Relaxed structures: C2/m As2Te3(001) on C2/c Bi2Se3O10(100)

4 cells of As2Te3(001) on 2 of Bi2Se3O10(100), with [010] along [001]; the film is strained by +1.2% and −0.2% in the plane and −0.1% along its normal. The learned potential PET-MAD placed the film on the substrate, for up to three pairs of terminations. DFT then relaxed up to 6 Å on each side of the interface, with the rest of the substrate held and the rest of the film rigid, and the same atoms of each slab alone.

The interface (48 As, 24 Bi, 120 O, 36 Se and 72 Te atoms), relaxed in r2SCAN+rVV10:
300
Lattice="0 8.0286 0 -14.8337 0 0 0 0 67.2" pbc="T T F"
O -12.103 4.581 7.101
O -4.686 4.581 7.101
O -10.008 6.294 7.624
O -2.591 6.294 7.624
Se -10.785 4.921 7.958
Se -3.368 4.921 7.958
O -9.779 3.587 8.172
O -2.362 3.587 8.172
O -8.781 1.399 9.39
O -1.364 1.399 9.39
Se -14.413 3.93 9.513
Se -6.996 3.93 9.513
O -11.251 4.991 9.637
O -3.834 4.991 9.637
Se -8.218 7.856 9.554
Se -0.801 7.856 9.554
O -14.043 5.569 9.769
O -6.626 5.569 9.769
Bi -10.189 2.897 10.353
Bi -2.772 2.897 10.353
O -13.271 3.025 10.394
O -5.854 3.025 10.394
Bi -12.301 6.809 10.456
Bi -4.884 6.809 10.456
O -9.388 7.113 10.566
O -1.971 7.113 10.566
O -8.277 3.883 10.728
O -0.86 3.883 10.728
O -14.353 0.028 10.759
O -6.937 0.028 10.759
O -11.957 0.779 12.022
O -4.54 0.779 12.022
O -10.316 4.747 12.201
O -2.9 4.747 12.201
O -12.781 5.735 12.245
O -5.364 5.735 12.245
O -9.436 1.629 12.27
O -2.019 1.629 12.27
Bi -13.88 1.98 12.341
Bi -6.463 1.98 12.341
Bi -8.545 6.097 12.407
Bi -1.128 6.097 12.407
O -12.129 3.248 13.021
O -4.712 3.248 13.021
Se -10.63 0.907 13.21
Se -3.213 0.907 13.21
O -10.244 7.267 13.21
O -2.827 7.267 13.21
Se -11.681 4.854 13.259
Se -4.264 4.854 13.259
O -14.746 3.872 13.679
O -7.329 3.872 13.679
O -7.504 7.886 13.679
O -0.087 7.886 13.679
O -13.108 1.313 14.792
O -5.691 1.313 14.792
O -9.143 5.327 14.792
O -1.726 5.327 14.792
Se -8.253 3.958 15.051
Se -0.836 3.958 15.051
Se -13.998 7.972 15.051
Se -6.581 7.972 15.051
O -9.143 2.588 15.31
O -1.726 2.588 15.31
O -13.108 6.603 15.31
O -5.691 6.603 15.31
O -7.504 0.029 16.424
O -0.087 0.029 16.424
O -14.746 4.043 16.424
O -7.329 4.043 16.424
Se -11.679 2.959 16.84
Se -4.262 2.959 16.84
Se -10.572 6.973 16.84
Se -3.155 6.973 16.84
O -10.188 0.603 16.896
O -2.772 0.603 16.896
O -12.062 4.617 16.896
O -4.645 4.617 16.896
Bi -8.496 1.843 17.705
Bi -1.079 1.843 17.705
Bi -13.754 5.857 17.705
Bi -6.337 5.857 17.705
O -12.877 2.198 17.8
O -5.461 2.198 17.8
O -9.373 6.212 17.8
O -1.956 6.212 17.8
O -10.399 3.033 18.054
O -2.982 3.033 18.054
O -11.851 7.047 18.054
O -4.435 7.047 18.054
O -8.143 3.907 19.315
O -0.726 3.907 19.315
O -14.107 7.921 19.315
O -6.691 7.921 19.315
O -9.169 0.728 19.569
O -1.752 0.728 19.569
O -13.082 4.742 19.569
O -5.665 4.742 19.569
Bi -12.205 1.083 19.665
Bi -4.788 1.083 19.665
Bi -10.046 5.097 19.665
Bi -2.629 5.097 19.665
O -13.897 2.323 20.473
O -6.48 2.323 20.473
Se -14.28 3.981 20.53
Se -6.863 3.981 20.53
O -8.354 6.337 20.473
O -0.937 6.337 20.473
Se -7.971 7.996 20.53
Se -0.554 7.996 20.53
O -11.213 2.897 20.946
O -3.796 2.897 20.946
O -11.038 6.911 20.946
O -3.621 6.911 20.946
O -12.851 0.337 22.059
O -5.434 0.337 22.059
O -9.399 4.352 22.059
O -1.982 4.352 22.059
Se -10.289 2.982 22.318
Se -2.872 2.982 22.318
Se -11.961 6.997 22.318
Se -4.545 6.997 22.318
O -9.399 1.613 22.577
O -1.982 1.613 22.577
O -12.851 5.627 22.577
O -5.434 5.627 22.577
O -11.213 3.068 23.691
O -3.796 3.068 23.691
O -11.038 7.082 23.691
O -3.621 7.082 23.691
Se -14.308 2.086 24.082
Se -6.895 2.083 24.059
Se -7.944 6.052 24.127
Se -0.517 6.061 24.149
O -8.31 7.722 24.174
O -0.89 7.729 24.206
O -13.849 3.693 24.288
O -6.437 3.689 24.287
Bi -10.018 0.85 24.993
Bi -2.608 0.861 24.989
Bi -12.107 4.947 25.001
Bi -4.707 4.943 25.016
O -9.156 5.329 25.042
O -13.208 1.214 25.106
O -5.788 1.204 25.069
O -8.245 2.198 25.137
O -0.847 2.227 25.134
O -1.729 5.331 25.07
O -14.039 6.142 25.347
O -6.63 6.14 25.337
O -2.873 3.023 26.619
O -11.657 6.932 26.597
O -4.278 6.891 26.608
O -10.249 2.972 26.665
O -9.202 7.819 26.838
Bi -13.672 0.159 26.905
Bi -6.282 0.161 26.865
O -12.666 3.887 26.922
Bi -8.38 4.061 26.937
Bi -0.995 4.07 26.939
O -1.831 7.832 26.86
O -5.285 3.893 26.979
O -4.522 1.347 27.552
O -11.956 1.366 27.65
O -14.812 1.958 27.622
O -7.409 1.958 27.66
Se -10.396 7.066 27.817
Se -3.019 7.06 27.825
Se -11.565 3.018 27.883
Se -4.153 2.987 27.868
O -9.88 5.475 27.905
O -2.466 5.481 27.937
O -1.253 3.416 29.226
O -8.433 3.64 29.234
Se -0.013 2.299 29.323
Se -7.475 2.271 29.369
O -13.427 3.042 29.615
O -5.949 2.615 29.802
O -0.331 0.912 30.073
O -8.207 1.018 30.06
As -3.419 0.564 31.604
As -3.454 4.564 31.596
As -10.813 2.476 31.723
As -10.709 6.527 31.697
Te -13.162 6.515 32.494
Te -5.827 0.506 32.559
Te -5.859 4.582 32.568
Te -13.223 2.49 32.715
Te -2.316 2.58 33.033
Te -2.3 6.567 32.995
Te -9.685 4.472 33.139
Te -9.703 0.518 33.2
As -4.99 6.567 34.433
As -12.377 0.512 34.513
As -4.972 2.552 34.476
As -12.369 4.527 34.5
Te -0.024 0.511 35.629
Te -7.426 2.531 35.631
Te -0.006 4.543 35.617
Te -7.427 6.548 35.606
Te -3.907 0.544 36.172
Te -11.312 2.508 36.195
Te -3.905 4.537 36.176
Te -11.297 6.518 36.25
As -6.381 0.535 37.333
As -13.797 2.542 37.333
As -6.381 4.549 37.333
As -13.797 6.556 37.333
Te -9.067 0.474 38.798
Te -1.65 2.482 38.798
Te -9.067 4.489 38.798
Te -1.65 6.496 38.798
Te -12.932 0.508 39.272
Te -5.515 2.515 39.272
Te -12.932 4.522 39.272
Te -5.515 6.529 39.272
As -0.538 0.49 40.279
As -7.955 2.497 40.279
As -0.538 4.504 40.279
As -7.955 6.511 40.279
As -4.066 0.559 41.559
As -11.483 2.566 41.559
As -4.066 4.573 41.559
As -11.483 6.58 41.559
Te -6.508 0.53 42.577
Te -13.925 2.537 42.577
Te -6.508 4.544 42.577
Te -13.925 6.551 42.577
Te -10.386 0.569 43.052
Te -2.969 2.576 43.052
Te -10.386 4.583 43.052
Te -2.969 6.59 43.052
As -13.064 0.518 44.503
As -5.647 2.525 44.503
As -13.064 4.532 44.503
As -5.647 6.539 44.503
Te -0.771 0.497 45.571
Te -8.188 2.505 45.571
Te -0.771 4.512 45.571
Te -8.188 6.519 45.571
Te -4.662 0.54 46.256
Te -12.079 2.547 46.256
Te -4.662 4.554 46.256
Te -12.079 6.562 46.256
As -7.2 0.535 47.313
As -14.617 2.542 47.313
As -7.2 4.549 47.313
As -14.617 6.556 47.313
Te -9.886 0.474 48.778
Te -2.469 2.482 48.778
Te -9.886 4.489 48.778
Te -2.469 6.496 48.778
Te -13.751 0.508 49.252
Te -6.335 2.515 49.252
Te -13.751 4.522 49.252
Te -6.335 6.529 49.252
As -1.358 0.49 50.259
As -8.775 2.497 50.259
As -1.358 4.504 50.259
As -8.775 6.511 50.259
As -4.886 0.559 51.54
As -12.303 2.566 51.54
As -4.886 4.573 51.54
As -12.303 6.58 51.54
Te -7.327 0.53 52.557
Te -14.744 2.537 52.557
Te -7.327 4.544 52.557
Te -14.744 6.551 52.557
Te -11.205 0.569 53.033
Te -3.789 2.576 53.033
Te -11.205 4.583 53.033
Te -3.789 6.59 53.033
As -13.884 0.518 54.483
As -6.467 2.525 54.483
As -13.884 4.532 54.483
As -6.467 6.539 54.483
Te -1.576 0.525 55.554
Te -8.993 2.532 55.554
Te -1.576 4.539 55.554
Te -8.993 6.546 55.554
Te -5.487 0.522 56.25
Te -12.903 2.529 56.25
Te -5.487 4.536 56.25
Te -12.903 6.543 56.25
As -8 0.525 57.323
As -0.583 2.532 57.323
As -8 4.539 57.323
As -0.583 6.547 57.323
Te -10.736 0.527 58.703
Te -3.319 2.534 58.703
Te -10.736 4.541 58.703
Te -3.319 6.548 58.703
Te -14.623 0.526 59.281
Te -7.207 2.534 59.281
Te -14.623 4.541 59.281
Te -7.207 6.548 59.281
As -2.241 0.528 60.142
As -9.658 2.536 60.142
As -2.241 4.543 60.142
As -9.658 6.55 60.142

The strained slab of C2/m As2Te3(001) alone (48 As and 72 Te atoms), relaxed in r2SCAN+rVV10:
120
Lattice="0 8.0286 0 -14.8337 0 0 0 0 43.2" pbc="T T F"
As -3.283 0.521 7.424
As -10.701 2.529 7.423
As -3.284 4.535 7.423
As -10.701 6.543 7.422
Te -5.75 0.517 8.222
Te -13.167 2.526 8.222
Te -5.75 4.532 8.222
Te -13.167 6.54 8.222
Te -9.675 0.522 8.918
Te -2.258 2.528 8.919
Te -9.674 4.537 8.918
Te -2.258 6.542 8.919
As -12.398 0.526 10.171
As -4.981 2.532 10.171
As -12.398 4.541 10.171
As -4.981 6.546 10.171
Te -0.034 0.523 11.298
Te -7.452 2.53 11.298
Te -0.034 4.538 11.298
Te -7.451 6.545 11.298
Te -3.946 0.52 11.901
Te -11.363 2.528 11.902
Te -3.946 4.535 11.901
Te -11.362 6.543 11.902
As -6.438 0.537 13.025
As -13.854 2.544 13.025
As -6.438 4.551 13.025
As -13.854 6.558 13.025
Te -9.124 0.476 14.49
Te -1.707 2.484 14.49
Te -9.124 4.491 14.49
Te -1.707 6.498 14.49
Te -12.989 0.51 14.964
Te -5.572 2.517 14.964
Te -12.989 4.524 14.964
Te -5.572 6.532 14.964
As -0.595 0.492 15.971
As -8.012 2.499 15.971
As -0.595 4.506 15.971
As -8.012 6.513 15.971
As -4.123 0.561 17.251
As -11.54 2.568 17.251
As -4.123 4.575 17.251
As -11.54 6.582 17.251
Te -6.565 0.532 18.269
Te -13.982 2.539 18.269
Te -6.565 4.546 18.269
Te -13.982 6.553 18.269
Te -10.443 0.571 18.744
Te -3.026 2.578 18.744
Te -10.443 4.585 18.744
Te -3.026 6.592 18.744
As -13.121 0.52 20.195
As -5.704 2.527 20.195
As -13.121 4.534 20.195
As -5.704 6.541 20.195
Te -0.828 0.499 21.263
Te -8.245 2.506 21.263
Te -0.828 4.514 21.263
Te -8.245 6.521 21.263
Te -4.719 0.542 21.948
Te -12.136 2.549 21.948
Te -4.719 4.556 21.948
Te -12.136 6.564 21.948
As -7.257 0.537 23.005
As -14.674 2.544 23.005
As -7.257 4.551 23.005
As -14.674 6.558 23.005
Te -9.943 0.476 24.47
Te -2.526 2.484 24.47
Te -9.943 4.491 24.47
Te -2.526 6.498 24.47
Te -13.808 0.51 24.944
Te -6.391 2.517 24.944
Te -13.808 4.524 24.944
Te -6.391 6.532 24.944
As -1.415 0.492 25.951
As -8.832 2.499 25.951
As -1.415 4.506 25.951
As -8.832 6.513 25.951
As -4.943 0.561 27.232
As -12.36 2.568 27.232
As -4.943 4.575 27.232
As -12.36 6.582 27.232
Te -7.385 0.532 28.249
Te -14.801 2.539 28.249
Te -7.385 4.546 28.249
Te -14.801 6.553 28.249
Te -11.262 0.571 28.725
Te -3.846 2.578 28.725
Te -11.262 4.585 28.725
Te -3.846 6.592 28.725
As -13.941 0.52 30.175
As -6.524 2.527 30.175
As -13.941 4.534 30.175
As -6.524 6.541 30.175
Te -1.633 0.527 31.246
Te -9.05 2.534 31.246
Te -1.633 4.541 31.246
Te -9.05 6.548 31.246
Te -5.544 0.524 31.942
Te -12.96 2.531 31.942
Te -5.544 4.538 31.942
Te -12.96 6.545 31.942
As -8.057 0.527 33.015
As -0.64 2.534 33.015
As -8.057 4.541 33.015
As -0.64 6.549 33.015
Te -10.793 0.529 34.395
Te -3.376 2.536 34.395
Te -10.793 4.543 34.395
Te -3.376 6.55 34.395
Te -14.681 0.528 34.973
Te -7.264 2.535 34.973
Te -14.681 4.543 34.973
Te -7.264 6.55 34.973
As -2.299 0.53 35.834
As -9.715 2.538 35.834
As -2.299 4.545 35.834
As -9.715 6.552 35.834
